Relaxed surfaces of Fe3GaRhPt (Imm2)

Miller indices refer to the conventional cell with roughly a = 4.2 Å, b = 12.8 Å, c = 6.0 Å. A slab's termination, or an adsorbate's site, needn't be the most stable one. Unless it was free, the lattice is the bulk crystal's, which may come from another functional.

A (010) slab (12 Fe, 4 Ga, 4 Pt and 4 Rh atoms, net moment 38.9 μB), relaxed in r2SCAN:
24
Lattice="4.2321 0 0 0 5.8467 0 0 0 25.0643" pbc="T T F"
Ga 2.116 2.913 7.08
Fe 2.116 0.018 7.261
Rh 0 1.473 7.309
Pt 0 4.366 7.299
Fe 0 0.027 9.32
Fe 2.116 1.43 9.318
Fe 2.116 4.437 9.316
Fe 0 2.883 9.356
Fe 2.116 0.026 11.304
Ga 2.116 2.901 11.376
Rh 0 1.44 11.494
Pt 0 4.396 11.473
Pt 2.116 1.472 13.592
Rh 2.116 4.363 13.57
Ga 0 5.825 13.688
Fe 0 2.95 13.76
Fe 0 1.513 15.749
Fe 2.116 2.95 15.745
Fe 0 4.354 15.746
Fe 2.116 5.807 15.708
Pt 2.116 1.442 17.765
Fe 0 2.941 17.803
Rh 2.116 4.396 17.755
Ga 0 5.836 17.984

A (010) slab with O added as an adsorbate (24 Fe, 8 Ga, 1 O, 8 Pt and 8 Rh atoms, net moment 78.1 μB), relaxed in r2SCAN with the first 24 atoms held:
49
Lattice="4.2321 5.8467 0 -4.2321 5.8467 0 0 0 25.0643" pbc="T T F"
Ga -2.116 8.76 5.83
Ga 2.116 8.76 5.83
Pt 0 4.366 6.049
Fe -2.116 5.865 6.011
Fe 2.116 5.865 6.011
Pt 0 10.212 6.049
Rh 0 1.473 6.059
Rh 0 7.32 6.059
Fe 0 0.027 8.07
Fe 0 2.883 8.106
Fe -2.116 4.437 8.066
Fe 2.116 4.437 8.066
Fe 0 5.874 8.07
Fe -2.116 7.277 8.068
Fe 2.116 7.277 8.068
Fe 0 8.73 8.106
Fe -2.116 5.873 10.054
Fe 2.116 5.873 10.054
Ga -2.116 8.748 10.126
Ga 2.116 8.748 10.126
Rh 0 1.44 10.244
Pt 0 4.396 10.223
Rh 0 7.287 10.244
Pt 0 10.242 10.223
Rh -2.116 4.365 12.316
Rh 2.125 4.366 12.319
Pt -2.112 7.32 12.338
Pt 2.121 7.315 12.342
Ga 0.006 5.827 12.439
Ga 0.006 11.676 12.437
Fe 0.007 2.959 12.523
Fe 0.005 8.789 12.516
Fe 0.011 1.528 14.487
Fe -2.099 2.953 14.482
Fe 2.128 2.957 14.493
Fe 0.011 4.356 14.513
Fe -2.113 5.811 14.452
Fe 2.145 5.801 14.469
Fe 0.012 7.333 14.518
Fe 0.011 10.2 14.491
Rh -2.164 4.399 16.494
Rh 2.195 4.391 16.537
Pt -2.135 7.288 16.509
Pt 2.139 7.316 16.508
Fe 0 8.785 16.538
Ga 0 0.006 16.7
Fe 0.001 2.969 16.655
Ga -0.017 5.982 16.886
O 0.455 4.396 17.796

A (010) slab (24 Fe, 8 Ga, 8 Pt and 8 Rh atoms, net moment 77.8 μB), relaxed in r2SCAN with the first 24 atoms held:
48
Lattice="4.2321 5.8467 0 -4.2321 5.8467 0 0 0 25.0643" pbc="T T F"
Ga -2.116 8.76 5.83
Ga 2.116 8.76 5.83
Pt 0 4.366 6.049
Fe -2.116 5.865 6.011
Fe 2.116 5.865 6.011
Pt 0 10.212 6.049
Rh 0 1.473 6.059
Rh 0 7.32 6.059
Fe 0 0.027 8.07
Fe 0 2.883 8.106
Fe -2.116 4.437 8.066
Fe 2.116 4.437 8.066
Fe 0 5.874 8.07
Fe -2.116 7.277 8.068
Fe 2.116 7.277 8.068
Fe 0 8.73 8.106
Fe -2.116 5.873 10.054
Fe 2.116 5.873 10.054
Ga -2.116 8.748 10.126
Ga 2.116 8.748 10.126
Rh 0 1.44 10.244
Pt 0 4.396 10.223
Rh 0 7.287 10.244
Pt 0 10.242 10.223
Rh -2.107 4.362 12.323
Rh 2.126 4.363 12.323
Pt -2.108 7.319 12.343
Pt 2.126 7.319 12.344
Ga 0.009 5.825 12.44
Ga 0.01 11.674 12.441
Fe 0.01 2.952 12.514
Fe 0.01 8.796 12.513
Fe 0.015 1.512 14.5
Fe -2.101 2.951 14.498
Fe 2.131 2.951 14.498
Fe 0.015 4.354 14.501
Fe -2.101 5.804 14.457
Fe 2.131 5.802 14.459
Fe 0.015 7.357 14.498
Fe 0.014 10.201 14.498
Rh -2.1 4.398 16.51
Rh 2.134 4.395 16.512
Pt -2.098 7.283 16.515
Pt 2.133 7.283 16.516
Fe 0.018 8.783 16.55
Fe 0.017 2.94 16.558
Ga -4.215 5.837 16.742
Ga 0.017 5.833 16.745
